Relaxed structures: R-3m TlBiS2(10-14) on Fm-3m PbSe(110)

3 cells of TlBiS2(10-14) on 4 of PbSe(110), with [20-2-1] along [1-10]; the film is strained by −0.1% and −0.6% in the plane and +0.3% along its normal. The learned potential PET-MAD placed the film on the substrate, for up to three pairs of terminations. DFT then relaxed up to 6 Å on each side of the interface, with the rest of the substrate held and the rest of the film rigid, and the same atoms of each slab alone.

The interface (24 Bi, 44 Pb, 48 S, 44 Se and 24 Tl atoms), relaxed in r2SCAN+rVV10:
184
Lattice="8.6904 0 0 0 12.2901 0 0 0 60.48" pbc="T T F"
Pb 0.002 0.197 7.415
Pb 4.347 0.197 7.415
Se 4.342 2.986 7.377
Se 8.687 2.986 7.377
Pb 0.002 6.342 7.415
Pb 4.347 6.342 7.415
Se 4.342 9.132 7.377
Se 8.687 9.132 7.377
Pb 2.17 3.083 9.32
Pb 6.515 3.083 9.32
Se 2.174 6.138 9.345
Se 6.519 6.138 9.345
Pb 2.17 9.228 9.32
Pb 6.515 9.228 9.32
Se 2.174 12.283 9.345
Se 6.519 12.283 9.345
Pb 0.001 0.026 11.728
Pb 4.347 0.026 11.728
Se 0.002 3.039 11.729
Se 4.347 3.039 11.729
Pb 0.001 6.171 11.728
Pb 4.347 6.171 11.728
Se 0.002 9.184 11.729
Se 4.347 9.184 11.729
Se 2.173 0 13.81
Se 6.518 0 13.81
Pb 2.173 3.072 13.81
Pb 6.518 3.072 13.81
Se 2.173 6.145 13.81
Se 6.518 6.145 13.81
Pb 2.173 9.217 13.81
Pb 6.518 9.217 13.81
Pb 0 0 15.983
Pb 4.345 0 15.983
Se 0 3.072 15.983
Se 4.345 3.072 15.983
Pb 0 6.145 15.983
Pb 4.345 6.145 15.983
Se 0 9.217 15.983
Se 4.345 9.217 15.983
Se 2.173 0 18.156
Se 6.518 0 18.156
Pb 2.173 3.072 18.156
Pb 6.518 3.072 18.156
Se 2.173 6.145 18.156
Se 6.518 6.145 18.156
Pb 2.173 9.217 18.156
Pb 6.518 9.217 18.156
Pb 0 0 20.328
Pb 4.345 0 20.328
Se 0 3.072 20.328
Se 4.345 3.072 20.328
Pb 0 6.145 20.328
Pb 4.345 6.145 20.328
Se 0 9.217 20.328
Se 4.345 9.217 20.328
Se 2.173 0 22.501
Se 6.518 0 22.501
Pb 2.173 3.072 22.501
Pb 6.518 3.072 22.501
Se 2.173 6.145 22.501
Se 6.518 6.145 22.501
Pb 2.173 9.217 22.501
Pb 6.518 9.217 22.501
Pb 4.282 0.004 24.637
Pb 8.678 0.023 24.581
Se 4.369 3.082 24.61
Pb 0.001 6.076 24.6
Pb 4.287 6.076 24.618
Se 4.366 9.247 24.597
Se 8.684 9.244 24.624
Se 0.027 3.079 24.654
Se 2.178 6.162 26.823
Pb 2.087 9.192 26.821
Se 6.517 6.155 26.914
Pb 6.516 9.187 26.851
Se 2.13 12.285 26.939
Pb 2.138 3.095 27.044
Se 6.421 12.278 27.005
Pb 6.534 3.062 27.054
Pb 4.304 6.168 28.84
Se 0.024 9.217 28.84
Se 4.313 9.239 28.897
Pb 4.201 12.165 28.87
Se 0.038 3.131 28.985
Pb 8.516 6.099 28.985
Se 4.408 3.187 29.056
Pb 8.416 12.041 29.083
S 6.681 6.647 31.179
S 6.814 11.091 31.49
Bi 4.906 8.904 31.696
Bi 5.037 4.56 31.904
Tl 0.577 8.837 31.887
Tl 0.725 4.669 31.957
S 2.995 6.867 31.972
Tl 0.784 0.749 32.075
Bi 5.093 0.739 32.083
S 6.926 2.675 32.061
S 2.964 10.857 32.066
S 2.882 2.717 32.219
S 5.044 4.814 34.629
Tl 7.444 6.815 34.619
S 5.051 8.844 34.632
S 5.047 0.602 34.708
Bi 3.105 6.844 34.795
Bi 3.076 10.836 34.846
Tl 7.462 10.87 34.768
Bi 3.029 2.746 34.898
S 1.133 0.674 35.03
Tl 7.391 2.738 35.016
S 1.134 4.749 35.04
S 1.139 8.849 35.081
S 3.171 2.721 37.737
S 3.171 6.818 37.737
S 3.171 10.915 37.737
Bi 1.221 0.665 37.889
Tl 5.563 0.671 37.895
Bi 1.221 4.761 37.889
Tl 5.563 4.767 37.895
Bi 1.221 8.858 37.889
Tl 5.563 8.864 37.895
S 7.96 2.705 38.038
S 7.96 6.802 38.038
S 7.96 10.898 38.038
S 1.26 0.673 40.733
S 1.26 4.77 40.733
S 1.26 8.866 40.733
Tl 3.652 2.719 40.89
Bi 8 2.713 40.884
Tl 3.652 6.816 40.89
Bi 8 6.81 40.884
Tl 3.652 10.912 40.89
Bi 8 10.906 40.884
S 6.048 0.657 41.033
S 6.048 4.753 41.033
S 6.048 8.85 41.033
S 8.039 2.721 43.728
S 8.039 6.818 43.728
S 8.039 10.915 43.728
Tl 1.741 0.671 43.886
Bi 6.089 0.665 43.879
Tl 1.741 4.767 43.886
Bi 6.089 4.761 43.879
Tl 1.741 8.864 43.886
Bi 6.089 8.858 43.879
S 4.137 2.705 44.028
S 4.137 6.802 44.028
S 4.137 10.898 44.028
S 6.128 0.673 46.724
S 6.128 4.77 46.724
S 6.128 8.866 46.724
Bi 4.178 2.713 46.875
Tl 8.52 2.719 46.881
Bi 4.178 6.81 46.875
Tl 8.52 6.816 46.881
Bi 4.178 10.906 46.875
Tl 8.52 10.912 46.881
S 2.226 0.657 47.024
S 2.226 4.753 47.024
S 2.226 8.85 47.024
S 4.296 2.709 49.807
S 4.296 6.805 49.807
S 4.296 10.902 49.807
Tl 6.678 0.66 49.859
Tl 6.678 4.757 49.859
Tl 6.678 8.854 49.859
Bi 2.406 0.664 49.988
Bi 2.406 4.761 49.988
Bi 2.406 8.857 49.988
S 0.376 2.707 50.137
S 0.376 6.804 50.137
S 0.376 10.901 50.137
S 2.354 0.657 52.664
Bi 0.265 2.707 52.731
S 2.354 4.753 52.664
Bi 0.265 6.803 52.731
S 2.354 8.85 52.664
Bi 0.265 10.9 52.731
S 7.147 0.656 52.833
S 7.147 4.753 52.833
S 7.147 8.85 52.833
Tl 4.69 2.704 53.081
Tl 4.69 6.801 53.081
Tl 4.69 10.897 53.081

The strained slab of R-3m TlBiS2(10-14) alone (24 Bi, 48 S and 24 Tl atoms), relaxed in r2SCAN+rVV10:
96
Lattice="8.6904 0 0 0 12.2901 0 0 0 34.56" pbc="T T F"
Tl 0.762 0.678 6.714
Tl 0.762 4.775 6.711
Tl 0.762 8.872 6.711
S 6.988 2.727 6.837
S 6.987 6.824 6.838
S 6.988 10.921 6.838
Bi 5.17 0.68 6.94
Bi 5.17 4.776 6.939
Bi 5.17 8.874 6.941
S 3.066 2.727 6.998
S 3.067 6.824 6.999
S 3.066 10.921 6.998
S 5.043 0.679 9.546
S 5.042 4.777 9.545
S 5.043 8.873 9.546
Bi 3.03 2.728 9.677
Bi 3.029 6.827 9.678
Bi 3.03 10.922 9.677
Tl 7.45 2.729 9.809
Tl 7.45 6.825 9.81
Tl 7.45 10.922 9.81
S 1.126 0.679 9.854
S 1.127 4.777 9.853
S 1.126 8.873 9.854
S 3.201 2.735 12.637
S 3.201 6.832 12.637
S 3.201 10.928 12.637
Bi 1.25 0.678 12.788
Tl 5.593 0.684 12.794
Bi 1.25 4.775 12.788
Tl 5.593 4.781 12.794
Bi 1.25 8.872 12.788
Tl 5.593 8.878 12.794
S 7.989 2.719 12.937
S 7.989 6.815 12.937
S 7.989 10.912 12.937
S 1.29 0.687 15.632
S 1.29 4.783 15.632
S 1.29 8.88 15.632
Tl 3.682 2.732 15.79
Bi 8.03 2.727 15.783
Tl 3.682 6.829 15.79
Bi 8.03 6.823 15.783
Tl 3.682 10.926 15.79
Bi 8.03 10.92 15.783
S 6.078 0.67 15.932
S 6.078 4.767 15.932
S 6.078 8.864 15.932
S 8.069 2.735 18.627
S 8.069 6.832 18.627
S 8.069 10.928 18.627
Tl 1.771 0.684 18.785
Bi 6.118 0.678 18.779
Tl 1.771 4.781 18.785
Bi 6.118 4.775 18.779
Tl 1.771 8.878 18.785
Bi 6.118 8.872 18.779
S 4.167 2.719 18.928
S 4.167 6.815 18.928
S 4.167 10.912 18.928
S 6.158 0.687 21.623
S 6.158 4.783 21.623
S 6.158 8.88 21.623
Bi 4.207 2.727 21.774
Tl 8.55 2.732 21.78
Bi 4.207 6.823 21.774
Tl 8.55 6.829 21.78
Bi 4.207 10.92 21.774
Tl 8.55 10.926 21.78
S 2.256 0.67 21.923
S 2.256 4.767 21.923
S 2.256 8.864 21.923
S 4.326 2.722 24.707
S 4.326 6.819 24.707
S 4.326 10.916 24.707
Tl 6.708 0.674 24.759
Tl 6.708 4.771 24.759
Tl 6.708 8.867 24.759
Bi 2.436 0.677 24.887
Bi 2.436 4.774 24.887
Bi 2.436 8.871 24.887
S 0.406 2.721 25.037
S 0.406 6.817 25.037
S 0.406 10.914 25.037
S 2.384 0.67 27.563
Bi 0.294 2.72 27.631
S 2.384 4.767 27.563
Bi 0.294 6.817 27.631
S 2.384 8.864 27.563
Bi 0.294 10.914 27.631
S 7.176 0.67 27.733
S 7.176 4.767 27.733
S 7.176 8.863 27.733
Tl 4.72 2.717 27.981
Tl 4.72 6.814 27.981
Tl 4.72 10.911 27.981
